Relaxed crystal structures

LiMnSe2 (P4/mmm), relaxed in r2SCAN:
{"group": "P4/mmm", "cell": {"a": 3.764, "c": 5.191}, "sites": [["Mn", "1a", 0, 0, 0], ["Li", "1d", 0.5, 0.5, 0.5], ["Se", "1c", 0.5, 0.5, 0], ["Se", "1b", 0, 0, 0.5]]}

LiMnS2 (P4/mmm), relaxed in r2SCAN:
{"group": "P4/mmm", "cell": {"a": 3.573, "c": 4.888}, "sites": [["Mn", "1a", 0, 0, 0], ["Li", "1d", 0.5, 0.5, 0.5], ["S", "1c", 0.5, 0.5, 0], ["S", "1b", 0, 0, 0.5]]}

LiMnS2 (I41/amd), relaxed in r2SCAN:
{"group": "I4_1/amd", "origin": 1, "cell": {"a": 5.029, "c": 10.206}, "sites": [["Mn", "4a", 0, 0, 0], ["Li", "4b", 0, 0, 0.5], ["S", "8e", 0, 0, 0.2312]]}

LiMnTe2 (P4/mmm), relaxed in r2SCAN:
{"group": "P4/mmm", "cell": {"a": 4.071, "c": 5.678}, "sites": [["Mn", "1a", 0, 0, 0], ["Li", "1d", 0.5, 0.5, 0.5], ["Te", "1c", 0.5, 0.5, 0], ["Te", "1b", 0, 0, 0.5]]}

LiMnSe2 (P-6m2), relaxed in r2SCAN:
{"group": "P-6m2", "cell": {"a": 4.403, "c": 5.18}, "sites": [["Li", "1a", 0, 0, 0], ["Mn", "1d", "1/3", "2/3", 0.5], ["Se", "1b", 0, 0, 0.5], ["Se", "1c", "1/3", "2/3", 0]]}

LiMnS2 (Pmmn), relaxed in r2SCAN:
{"group": "Pmmn", "origin": 2, "cell": {"a": 3.414, "b": 5.356, "c": 7.177}, "sites": [["Mn", "2a", 0.25, 0.25, 0.6271], ["Li", "2a", 0.25, 0.25, 0.1207], ["S", "2b", 0.25, 0.75, 0.1489], ["S", "2b", 0.25, 0.75, 0.6007]]}

LiMnS2 (P21/c), relaxed in r2SCAN:
{"group": "P2_1/c", "cell": {"a": 6.191, "b": 7.164, "c": 6.183, "beta": 109.34}, "sites": [["Mn", "4e", 0.2413, 0.8738, 0.0014], ["Li", "4e", 0.7415, 0.8754, 0.5012], ["S", "4e", 0.5337, 0.1396, 0.2415], ["S", "4e", 0.0019, 0.6111, 0.7243]]}

LiMnSe2 (I41/amd), relaxed in r2SCAN:
{"group": "I4_1/amd", "origin": 1, "cell": {"a": 5.303, "c": 10.804}, "sites": [["Mn", "4a", 0, 0, 0], ["Li", "4b", 0, 0, 0.5], ["Se", "8e", 0, 0, 0.2308]]}
